Relaxed structures: Fm-3m KF(100) on I41/a AgTcO4(001)

2 cells of KF(100) on 1 of AgTcO4(001), with [010] along [100]; the film is strained by −0.9% and −0.9% in the plane and +0.6% along its normal. The learned potential PET-MAD placed the film on the substrate, for up to three pairs of terminations. DFT then relaxed up to 6 Å on each side of the interface, with the rest of the substrate held and the rest of the film rigid, and the same atoms of each slab alone.

The interface (8 Ag, 14 F, 14 K, 32 O and 8 Tc atoms), relaxed in r2SCAN+rVV10:
76
Lattice="5.2266 0 0 0 5.2266 0 0 0 53.76" pbc="T T F"
O 3.758 0.839 6.674
O 1.46 4.388 6.673
Tc 2.61 5.226 7.622
Ag 5.222 2.612 7.756
O 1.785 1.201 8.568
O 3.436 4.027 8.572
O 4.447 1.225 9.662
O 0.774 4.006 9.655
Ag 2.609 2.612 10.538
Tc 5.226 0.001 10.601
O 1.219 0.755 11.559
O 4.009 4.471 11.561
O 4 1.883 12.547
O 1.227 3.343 12.547
Ag 2.613 0 13.513
Tc 0 2.613 13.513
O 0.73 1.387 14.479
O 4.497 3.84 14.479
O 3.343 1.387 15.408
O 1.883 3.84 15.408
Ag 0 0 16.374
Tc 2.613 2.613 16.374
O 1.387 1.883 17.34
O 3.84 3.343 17.34
O 3.84 0.73 18.27
O 1.387 4.497 18.27
Tc 2.613 0 19.236
Ag 0 2.613 19.236
O 1.883 1.227 20.202
O 3.343 4 20.202
O 4.497 1.227 21.131
O 0.73 4 21.131
Tc 0 0 22.097
Ag 2.613 2.613 22.097
O 1.227 0.73 23.063
O 4 4.497 23.063
O 4.012 1.871 24.017
O 1.214 3.353 24.017
Tc 0 2.612 24.994
Ag 2.613 5.226 24.964
O 0.769 1.397 25.956
O 4.457 3.828 25.955
O 3.423 1.37 26.854
O 1.804 3.857 26.855
Tc 2.613 2.613 27.751
Ag 0 0 28.008
O 1.467 1.825 28.753
O 3.76 3.401 28.754
F 5.226 0 30.438
K 2.612 0 30.866
K 5.225 2.614 30.933
F 2.613 2.615 31.248
F 2.613 0.002 33.597
K 5.225 0.001 33.581
F 0 2.615 33.638
K 2.612 2.615 33.717
K 2.612 0.002 36.295
F 5.226 0.002 36.295
F 2.612 2.615 36.295
K 5.226 2.615 36.295
F 2.612 0.002 38.948
K 5.226 0.002 38.948
K 2.612 2.615 38.948
F 5.226 2.615 38.948
K 2.612 0.002 41.602
F 5.226 0.002 41.602
F 2.612 2.615 41.602
K 5.226 2.615 41.602
K 0.008 0.009 44.257
F 2.615 0.007 44.267
F 0.002 2.62 44.267
K 2.621 2.622 44.257
K 2.612 0.002 46.914
F 5.224 0.001 46.891
F 2.611 2.614 46.891
K 5.225 2.615 46.914

The strained slab of Fm-3m KF(100) alone (14 F and 14 K atoms), relaxed in r2SCAN+rVV10:
28
Lattice="5.2266 0 0 0 5.2266 0 0 0 30.24" pbc="T T F"
F 0.003 0.005 7.172
K 2.617 0.005 7.155
K 0.004 2.618 7.155
F 2.617 2.618 7.172
K 0.004 0.005 9.814
F 2.616 0.005 9.807
F 0.003 2.618 9.807
K 2.617 2.618 9.814
F 0.004 0.005 12.466
K 2.618 0.005 12.466
K 0.004 2.618 12.466
F 2.618 2.618 12.466
K 0.004 0.005 15.12
F 2.618 0.005 15.12
F 0.004 2.618 15.12
K 2.618 2.618 15.12
F 0.004 0.005 17.774
K 2.618 0.005 17.774
K 0.004 2.618 17.774
F 2.618 2.618 17.774
K 0.013 0.012 20.428
F 2.621 0.01 20.439
F 0.007 2.623 20.439
K 2.626 2.625 20.428
F 0.003 0.004 23.062
K 2.617 0.004 23.085
K 0.004 2.618 23.085
F 2.616 2.617 23.062
